Relaxed crystal structures

B2SO6 (Ibam), relaxed in r2SCAN+rVV10:
{"group": "Ibam", "cell": {"a": 4.374, "b": 9.568, "c": 8.149}, "sites": [["B", "8j", 0.1094, 0.1842, 0], ["S", "4a", 0, 0, 0.25], ["O", "8j", 0.205, 0.8002, 0], ["O", "16k", 0.208, 0.0865, 0.1488]]}

B2SO6 (I-42m), relaxed in r2SCAN+rVV10:
{"group": "I-42m", "cell": {"a": 7.521, "c": 7.634}, "sites": [["S", "4d", 0, 0.5, 0.25], ["B", "8g", 0.2294, 0, 0.5], ["O", "8i", 0.1422, 0.1422, 0.4246], ["O", "16j", 0.3611, 0.9163, 0.3592]]}

CrB2O6 (I-42m), relaxed in r2SCAN+rVV10:
{"group": "I-42m", "cell": {"a": 7.919, "c": 8.135}, "sites": [["Cr", "4d", 0, 0.5, 0.25], ["B", "8g", 0.2211, 0, 0.5], ["O", "8i", 0.1369, 0.1369, 0.432], ["O", "16j", 0.345, 0.9319, 0.3662]]}

B2SO6 (C2/m), relaxed in r2SCAN+rVV10:
{"group": "C2/m", "cell": {"a": 12.306, "b": 11.661, "c": 7.049, "beta": 107.16}, "sites": [["B", "8j", 0.2233, 0.3911, 0.139], ["B", "8j", 0.0335, 0.3915, 0.2199], ["S", "8j", 0.1592, 0.3109, 0.7351], ["O", "4i", 0.2621, 0.5, 0.1886], ["O", "8j", 0.2317, 0.3636, 0.9218], ["O", "8j", 0.1648, 0.3721, 0.5647], ["O", "8j", 0.114, 0.3564, 0.1423], ["O", "8j", 0.3122, 0.3125, 0.2736], ["O", "4i", 0, 0.5, 0.2481], ["O", "8j", 0.0364, 0.301, 0.7469]]}

B2SO6 (Cc), relaxed in r2SCAN+rVV10:
{"group": "Cc", "cell": {"a": 6.828, "b": 13.764, "c": 4.38, "beta": 89.6}, "sites": [["B", "4a", 0.124, 0.2034, 0.342], ["B", "4a", 0.3161, 0.0418, 0.2889], ["S", "4a", 0.9083, 0.1625, 0.8432], ["O", "4a", 0.0602, 0.2194, 0.0178], ["O", "4a", 0.9342, 0.1984, 0.5193], ["O", "4a", 0.2468, 0.1274, 0.4031], ["O", "4a", 0.2079, 0.3004, 0.4303], ["O", "4a", 0.9194, 0.0613, 0.8878], ["O", "4a", 0.3532, 0.0335, 0.9821]]}

B2SO6 (I4/m), relaxed in r2SCAN+rVV10:
{"group": "I4/m", "cell": {"a": 7.023, "c": 8.131}, "sites": [["B", "8h", 0.0812, 0.2494, 0], ["S", "4d", 0, 0.5, 0.25], ["O", "8h", 0.1116, 0.7812, 0], ["O", "16i", 0.1117, 0.6349, 0.3511]]}

B2SO6 (C2), relaxed in r2SCAN+rVV10:
{"group": "C2", "cell": {"a": 7.624, "b": 4.337, "c": 4.895, "beta": 90.78}, "sites": [["S", "2a", 0, 0.4513, 0], ["B", "4c", 0.2324, 0.7706, 0.3677], ["O", "4c", 0.1399, 0.2514, 0.8972], ["O", "4c", 0.0595, 0.6527, 0.2272], ["O", "4c", 0.2962, 0.5739, 0.565]]}

BeP2O6 (C2/m), relaxed in r2SCAN+rVV10:
{"group": "C2/m", "cell": {"a": 13.197, "b": 12.521, "c": 7.073, "beta": 109.33}, "sites": [["P", "8j", 0.2376, 0.383, 0.1357], ["P", "8j", 0.0667, 0.3822, 0.3219], ["Be", "8j", 0.1478, 0.3115, 0.7231], ["O", "4i", 0.2762, 0.5, 0.2147], ["O", "8j", 0.2241, 0.3737, 0.9193], ["O", "8j", 0.1506, 0.3731, 0.5229], ["O", "8j", 0.1195, 0.3756, 0.1508], ["O", "8j", 0.3116, 0.3094, 0.2811], ["O", "4i", 0.017, 0.5, 0.2901], ["O", "8j", 0.026, 0.3078, 0.7306]]}

B2SO6 (P21/c), relaxed in r2SCAN+rVV10:
{"group": "P2_1/n", "cell": {"a": 4.412, "b": 8.552, "c": 10.043, "beta": 92.13}, "sites": [["S", "4e", -0.027, 0.2383, 0.0189], ["B", "4e", 0.8918, 0.9769, 0.1684], ["B", "4e", 0.4103, 0.925, 0.2815], ["O", "4e", 0.7885, 0.1312, 0.1026], ["O", "4e", 0.1932, 0.1451, 0.9419], ["O", "4e", 0.783, 0.339, -0.0589], ["O", "4e", 0.1942, 0.3263, 0.1142], ["O", "4e", 0.2068, 0.9807, 0.1921], ["O", "4e", 0.7113, 0.946, 0.2769]]}

B2SO6 (P21/c), relaxed in r2SCAN+rVV10:
{"group": "P2_1/n", "cell": {"a": 6.586, "b": 7.425, "c": 8.92, "beta": 106.73}, "sites": [["S", "4e", -0.0653, 0.2547, 0.048], ["B", "4e", 0.2283, 0.0829, 0.9433], ["B", "4e", 0.5135, 0.0691, 0.815], ["O", "4e", 0.0712, 0.2353, 0.9397], ["O", "4e", 0.9229, 0.0781, 0.1255], ["O", "4e", 0.7363, 0.3336, -0.0294], ["O", "4e", 0.0714, 0.3729, 0.1786], ["O", "4e", 0.3291, 0.129, 0.8297], ["O", "4e", 0.6525, -0.0478, 0.9024]]}

B2SO6 (P21/c), relaxed in r2SCAN+rVV10:
{"group": "P2_1/c", "cell": {"a": 4.434, "b": 12.168, "c": 7.265, "beta": 97.91}, "sites": [["S", "4e", 0.0329, 0.1224, 0.1998], ["B", "4e", 0.8379, 0.094, 0.8266], ["B", "4e", 0.33, 0.1788, 0.7332], ["O", "4e", 0.7949, 0.1124, 0.034], ["O", "4e", 0.2489, 0.0269, 0.2041], ["O", "4e", 0.907, 0.1372, 0.3668], ["O", "4e", 0.2385, 0.216, 0.1558], ["O", "4e", 0.1449, 0.109, 0.8037], ["O", "4e", 0.6235, 0.1598, 0.7195]]}

B2SO6 (R32), relaxed in r2SCAN+rVV10:
{"group": "R32", "cell": {"a": 9.335, "c": 12.056}, "sites": [["S", "9d", 0.3682, 0, 0], ["B", "18f", 0.1152, 0.9514, 0.1327], ["O", "18f", 0.2244, 0.8974, 0.0756], ["O", "18f", 0.5148, 0.1122, 0.0634], ["O", "18f", 0.1662, 0.1169, 0.1197]]}

B2SO6 (P21/c), relaxed in r2SCAN:
{"group": "P2_1/c", "cell": {"a": 4.462, "b": 12.07, "c": 7.646, "beta": 97.37}, "sites": [["S", "4e", 0.0306, 0.1246, 0.1881], ["B", "4e", 0.8374, 0.0946, 0.835], ["B", "4e", 0.3282, 0.1769, 0.7377], ["O", "4e", 0.7956, 0.1182, 0.0304], ["O", "4e", 0.2444, 0.0287, 0.1852], ["O", "4e", 0.9042, 0.1357, 0.3476], ["O", "4e", 0.2345, 0.2207, 0.1512], ["O", "4e", 0.1416, 0.1097, 0.8097], ["O", "4e", 0.6214, 0.1571, 0.7295]]}
